Relaxed structures from a DFT study of atomic F adsorbed on chlorinated monoclinic HfO2(-111), with 2.3 terminal Cl and 6.9 bridging Cl per nm²

They can include metastable forms and reference structures, such as a clean host or a free molecule. Learned potentials proposed many of the starting structures, and made any amorphous part.

A slab (Cl24FHf36O60, net moment 1 μB), relaxed in r2SCAN+rVV10 with the first 42 atoms held:
121
Lattice="11.8704 0 0 -4.9449 11.0328 0 0 0 28" pbc="T T F"
Cl 4.511 2.11 5
Cl -1.092 5.788 5.001
Cl 5.171 9.465 5
Cl -0.351 2.509 5.469
Cl 5.913 6.187 5.468
Cl 0.31 9.863 5.469
Cl 7.944 3.608 5.684
Cl 2.34 7.286 5.684
Cl -3.265 10.963 5.684
Cl 7.888 0.628 5.99
Cl 2.283 4.305 5.99
Cl -3.322 7.982 5.99
O 10.39 0.469 7.192
Hf 9.594 2.335 7.177
O 4.785 4.146 7.191
Hf 3.989 6.012 7.177
O -0.821 7.824 7.192
Hf -1.616 9.69 7.177
Hf 3.752 2.41 7.281
Hf -1.853 6.087 7.281
Hf 4.412 9.765 7.281
O 4.139 0.48 7.472
O -1.466 4.158 7.473
O 4.799 7.835 7.473
Hf 6.124 0.074 7.667
Hf 0.519 3.752 7.667
Hf 6.784 7.429 7.666
O 1.78 2.051 7.759
O 8.045 5.729 7.76
O 2.44 9.406 7.759
Hf 0.452 0.42 7.875
Hf 6.717 4.098 7.874
Hf 1.112 7.775 7.874
O 5.896 2.092 8.122
O 0.29 5.77 8.122
O 6.556 9.447 8.122
O -0.585 2.196 8.509
O 5.681 5.873 8.509
O 0.076 9.551 8.509
O 8.383 2.891 8.671
O 2.777 6.569 8.671
O -2.828 10.246 8.671
O 3.761 2.911 9.377
O -1.854 6.589 9.396
O 4.427 10.277 9.399
O 1.008 3.874 9.736
O 6.623 0.184 9.751
O 7.287 7.547 9.758
O 0.23 0.282 9.986
O 6.495 3.968 9.987
O 0.893 7.636 9.98
Hf 5.458 2.022 10.283
Hf -0.184 5.714 10.282
Hf 6.097 9.391 10.295
O 4.86 7.757 10.45
O 4.207 0.415 10.496
O -1.409 4.085 10.497
Hf -0.271 2.308 10.622
Hf 5.999 5.987 10.618
Hf 0.391 9.649 10.621
Hf 8.525 3.456 10.689
Hf 2.934 7.152 10.653
Hf -2.679 10.832 10.666
O 9.692 1.675 10.822
O 4.062 5.373 10.818
O -1.557 9.05 10.791
Hf 2.801 3.746 10.94
Hf 8.427 0.072 10.999
Hf -2.779 7.429 10.996
O 1.752 1.818 11.287
O 8.031 5.489 11.309
O 2.453 9.156 11.266
O 7.271 1.914 11.484
O 1.622 5.591 11.518
O -3.96 9.281 11.534
O 4.463 2.915 11.844
O -1.074 6.57 11.889
O 5.145 10.166 11.912
O 6.146 6.587 12.641
O 0.467 9.969 12.622
O -0.146 2.852 12.654
O 8.793 3.532 12.791
O 3.244 7.23 12.765
O -2.335 10.978 12.775
O 2.354 3.657 13.108
O 3 10.997 13.149
O -3.225 7.366 13.157
F 5.604 1.262 13.251
Hf 1.512 1.672 13.424
Hf 7.83 5.346 13.41
Hf 2.195 9.012 13.365
O 0.196 0.038 13.535
O 6.465 3.761 13.488
Hf 2.124 5.655 13.541
Hf -3.454 9.389 13.598
Hf 7.602 2 13.673
O 0.913 7.376 13.656
O 9.635 1.578 13.838
O 4.113 5.251 13.839
Hf 4.504 3.284 13.875
O -1.479 8.993 13.872
Hf -1.092 7.053 14.009
Hf 5.121 10.692 14.01
Hf -1.398 3.396 14.133
O -2.118 5.295 14.064
Hf 4.926 7.081 14.126
Hf -0.667 10.86 14.13
O 4.077 8.921 14.222
O 3.347 1.68 14.313
Cl 0.384 5.073 15.237
Cl 6.651 8.792 15.259
Cl 0.274 2.116 15.62
Cl 6.584 5.815 15.613
Cl 1.117 9.761 15.574
Cl 5.879 1.936 15.779
Cl 8.654 3.289 15.861
Cl -2.571 10.562 15.85
Cl 3.099 6.712 16.014
Cl -1.734 7.291 16.323
Cl 4.447 11.004 16.322
Cl 3.509 4.032 16.355

A slab (Cl24FHf36O60, net moment 1 μB), relaxed in r2SCAN+rVV10 with the first 42 atoms held:
121
Lattice="11.8704 0 0 -4.9449 11.0328 0 0 0 28" pbc="T T F"
Cl 4.511 2.11 5
Cl -1.092 5.788 5.001
Cl 5.171 9.465 5
Cl -0.351 2.509 5.469
Cl 5.913 6.187 5.468
Cl 0.31 9.863 5.469
Cl 7.944 3.608 5.684
Cl 2.34 7.286 5.684
Cl -3.265 10.963 5.684
Cl 7.888 0.628 5.99
Cl 2.283 4.305 5.99
Cl -3.322 7.982 5.99
O 10.39 0.469 7.192
Hf 9.594 2.335 7.177
O 4.785 4.146 7.191
Hf 3.989 6.012 7.177
O -0.821 7.824 7.192
Hf -1.616 9.69 7.177
Hf 3.752 2.41 7.281
Hf -1.853 6.087 7.281
Hf 4.412 9.765 7.281
O 4.139 0.48 7.472
O -1.466 4.158 7.473
O 4.799 7.835 7.473
Hf 6.124 0.074 7.667
Hf 0.519 3.752 7.667
Hf 6.784 7.429 7.666
O 1.78 2.051 7.759
O 8.045 5.729 7.76
O 2.44 9.406 7.759
Hf 0.452 0.42 7.875
Hf 6.717 4.098 7.874
Hf 1.112 7.775 7.874
O 5.896 2.092 8.122
O 0.29 5.77 8.122
O 6.556 9.447 8.122
O -0.585 2.196 8.509
O 5.681 5.873 8.509
O 0.076 9.551 8.509
O 8.383 2.891 8.671
O 2.777 6.569 8.671
O -2.828 10.246 8.671
O 3.76 2.927 9.394
O -1.844 6.601 9.388
O 4.422 10.277 9.378
O 6.622 0.195 9.746
O 7.282 7.546 9.746
O 1.024 3.862 9.751
O 0.237 0.294 9.986
O 6.493 3.971 9.985
O 0.888 7.64 9.988
Hf 5.437 2.031 10.287
Hf -0.165 5.71 10.288
Hf 6.099 9.389 10.275
O 4.185 0.41 10.426
O -1.41 4.09 10.448
O 4.85 7.765 10.454
Hf -0.268 2.315 10.627
Hf 5.991 5.994 10.62
Hf 0.384 9.675 10.627
Hf 8.529 3.486 10.659
Hf 2.921 7.153 10.666
Hf -2.676 10.835 10.676
O 9.673 1.7 10.824
O 4.067 5.364 10.836
O -1.54 9.047 10.86
Hf 8.429 0.07 10.965
Hf 2.829 3.732 10.991
Hf -2.779 7.413 10.976
O 1.766 1.81 11.313
O 8.016 5.507 11.297
O 2.416 9.178 11.279
O 7.24 1.921 11.501
O 1.627 5.574 11.527
O -3.975 9.268 11.513
O 4.49 2.822 11.9
O -1.105 6.525 11.886
O 5.167 10.215 11.863
O -0.109 2.91 12.637
O 6.139 6.577 12.646
O 0.504 10.276 12.62
O 8.842 3.6 12.74
O 3.225 7.242 12.742
O -2.337 10.929 12.783
O 7.985 0.012 13.11
O -3.207 7.379 13.142
O 2.384 3.66 13.172
Hf 1.576 1.673 13.426
Hf 7.802 5.356 13.415
Hf 2.203 9.047 13.39
O 0.207 0.072 13.496
Hf 7.739 2.029 13.549
O 6.465 3.739 13.508
O 0.842 7.436 13.525
Hf -3.481 9.392 13.55
Hf 2.109 5.704 13.572
O 9.721 1.632 13.797
O 4.086 5.292 13.857
Hf 4.496 3.354 14.02
Hf -1.122 7.056 14.012
O -1.522 9.013 14.034
Hf 5.155 10.73 13.963
Hf -1.353 3.457 14.118
O -2.149 5.317 14.103
Hf 4.893 7.117 14.126
O 4.132 8.988 14.054
O 3.481 1.589 14.203
Hf -0.617 10.77 14.24
F 1.142 9.699 14.984
Cl 6.615 8.781 15.209
Cl 6.083 1.45 15.271
Cl 0.371 5.158 15.263
Cl 0.289 2.213 15.601
Cl 6.566 5.838 15.608
Cl 8.614 3.277 15.804
Cl 2.911 7.045 15.778
Cl -3.038 10.688 15.875
Cl 3.833 3.666 16.325
Cl -1.813 7.264 16.334
Cl 4.449 10.998 16.264
Cl -0.731 10.549 16.833

A slab (Cl24FHf36O60, net moment 1 μB), relaxed in r2SCAN+rVV10 with the first 42 atoms held:
121
Lattice="11.8704 0 0 -4.9449 11.0328 0 0 0 28" pbc="T T F"
Cl 4.511 2.11 5
Cl -1.092 5.788 5.001
Cl 5.171 9.465 5
Cl -0.351 2.509 5.469
Cl 5.913 6.187 5.468
Cl 0.31 9.863 5.469
Cl 7.944 3.608 5.684
Cl 2.34 7.286 5.684
Cl -3.265 10.963 5.684
Cl 7.888 0.628 5.99
Cl 2.283 4.305 5.99
Cl -3.322 7.982 5.99
O 10.39 0.469 7.192
Hf 9.594 2.335 7.177
O 4.785 4.146 7.191
Hf 3.989 6.012 7.177
O -0.821 7.824 7.192
Hf -1.616 9.69 7.177
Hf 3.752 2.41 7.281
Hf -1.853 6.087 7.281
Hf 4.412 9.765 7.281
O 4.139 0.48 7.472
O -1.466 4.158 7.473
O 4.799 7.835 7.473
Hf 6.124 0.074 7.667
Hf 0.519 3.752 7.667
Hf 6.784 7.429 7.666
O 1.78 2.051 7.759
O 8.045 5.729 7.76
O 2.44 9.406 7.759
Hf 0.452 0.42 7.875
Hf 6.717 4.098 7.874
Hf 1.112 7.775 7.874
O 5.896 2.092 8.122
O 0.29 5.77 8.122
O 6.556 9.447 8.122
O -0.585 2.196 8.509
O 5.681 5.873 8.509
O 0.076 9.551 8.509
O 8.383 2.891 8.671
O 2.777 6.569 8.671
O -2.828 10.246 8.671
O 3.762 2.919 9.384
O -1.846 6.606 9.388
O 4.419 10.269 9.407
O 1.02 3.873 9.741
O 6.628 0.188 9.752
O 7.281 7.542 9.753
O 0.229 0.284 9.984
O 6.499 3.966 9.986
O 0.893 7.649 9.985
Hf 5.442 2.033 10.283
Hf -0.171 5.709 10.284
Hf 6.092 9.392 10.301
O -1.424 4.092 10.42
O 4.196 0.411 10.459
O 4.854 7.767 10.474
Hf -0.276 2.312 10.602
Hf 5.998 5.99 10.623
Hf 0.391 9.67 10.622
Hf 8.53 3.471 10.67
Hf 2.92 7.154 10.67
Hf -2.68 10.831 10.664
O 9.668 1.688 10.828
O 4.066 5.374 10.821
O -1.537 9.047 10.828
Hf 8.433 0.062 11.005
Hf 2.82 3.749 10.971
Hf -2.778 7.416 10.985
O 1.758 1.82 11.281
O 8.03 5.486 11.306
O 2.416 9.172 11.314
O 7.237 1.901 11.532
O 1.629 5.595 11.517
O -3.974 9.257 11.521
O 4.505 2.866 11.873
O -1.104 6.532 11.885
O 5.179 10.227 11.925
O -0.153 2.93 12.566
O 6.153 6.562 12.642
O 0.535 10.244 12.649
O -2.377 10.927 12.739
O 8.87 3.555 12.76
O 3.224 7.256 12.759
O 2.359 3.687 13.115
O 7.976 0.002 13.159
O -3.233 7.346 13.154
Hf 1.538 1.696 13.386
Hf 7.836 5.338 13.416
Hf 2.209 9.027 13.424
O 0.204 0.071 13.523
O 6.49 3.727 13.505
O 0.86 7.403 13.533
Hf 7.744 2.018 13.592
Hf 2.114 5.69 13.585
Hf -3.493 9.382 13.568
O 4.101 5.295 13.799
O -1.52 8.982 13.837
O 9.73 1.608 13.901
O 3.469 1.636 14.046
Hf 4.506 3.369 13.969
Hf -1.113 7.047 14.003
Hf -1.298 3.423 14.135
O -2.101 5.284 14.088
Hf 4.915 7.104 14.12
O 4.15 8.976 14.088
Hf 5.182 10.721 14.064
Hf -0.712 10.804 14.117
F 0.426 2.431 14.951
Cl 5.947 1.493 15.264
Cl 0.384 5.114 15.326
Cl 6.638 8.761 15.259
Cl 6.551 5.8 15.605
Cl 0.89 9.506 15.614
Cl 8.617 3.285 15.822
Cl 2.982 6.962 15.804
Cl -2.685 10.721 15.776
Cl 3.668 3.647 16.238
Cl -1.889 7.333 16.283
Cl 3.679 10.855 16.263
Cl 11.007 0.563 16.505
